Relaxed crystal structures

CsInF4 (Cmcm), relaxed in r2SCAN:
{"group": "Cmcm", "cell": {"a": 4.24, "b": 13.803, "c": 8.29}, "sites": [["Cs", "4c", 0, 0.2698, 0.25], ["In", "4a", 0, 0, 0], ["F", "4b", 0, 0.5, 0], ["F", "4c", 0, 0.0324, 0.25], ["F", "8f", 0, 0.1441, 0.5448]]}

CsZnInF6 (Imma), relaxed in r2SCAN:
{"group": "Imma", "cell": {"a": 7.435, "b": 7.764, "c": 10.761}, "sites": [["Cs", "4e", 0, 0.25, 0.5937], ["In", "4a", 0, 0, 0], ["Zn", "4c", 0.25, 0.25, 0.25], ["F", "4e", 0, 0.25, 0.922], ["F", "4e", 0, 0.25, 0.3067], ["F", "16j", 0.2052, 0.0607, 0.1206]]}

CsMgInF6 (Imma), relaxed in r2SCAN:
{"group": "Imma", "cell": {"a": 7.406, "b": 7.71, "c": 10.605}, "sites": [["Cs", "4e", 0, 0.25, 0.5925], ["In", "4a", 0, 0, 0], ["Mg", "4c", 0.25, 0.25, 0.25], ["F", "4e", 0, 0.25, 0.9172], ["F", "4e", 0, 0.25, 0.3008], ["F", "16j", 0.2059, 0.0658, 0.1208]]}

CsInSiF6 (F-43m), relaxed in r2SCAN:
{"group": "F-43m", "cell": {"a": 8.688}, "sites": [["Cs", "4c", 0.25, 0.25, 0.25], ["In", "4d", 0.75, 0.75, 0.75], ["Si", "4a", 0, 0, 0], ["F", "24f", 0.1956, 0, 0]]}

CsIn2F7 (Cmmm), relaxed in r2SCAN:
{"group": "Cmmm", "cell": {"a": 6.649, "b": 11.313, "c": 4.215}, "sites": [["Cs", "2d", 0, 0, 0.5], ["In", "4i", 0, 0.3101, 0], ["F", "2b", 0, 0.5, 0], ["F", "4j", 0, 0.3033, 0.5], ["F", "8p", 0.1895, 0.1497, 0]]}

CsScInF7 (Pmma), relaxed in r2SCAN:
{"group": "Pmma", "cell": {"a": 6.582, "b": 4.167, "c": 11.206}, "sites": [["Cs", "2f", 0.25, 0.5, 0.2525], ["In", "2e", 0.25, 0, 0.937], ["Sc", "2e", 0.25, 0, 0.5575], ["F", "2e", 0.25, 0, 0.7433], ["F", "2f", 0.25, 0.5, 0.9444], ["F", "2f", 0.25, 0.5, 0.5528], ["F", "4i", 0.0613, 0, 0.1013], ["F", "4i", 0.0593, 0, 0.4026]]}
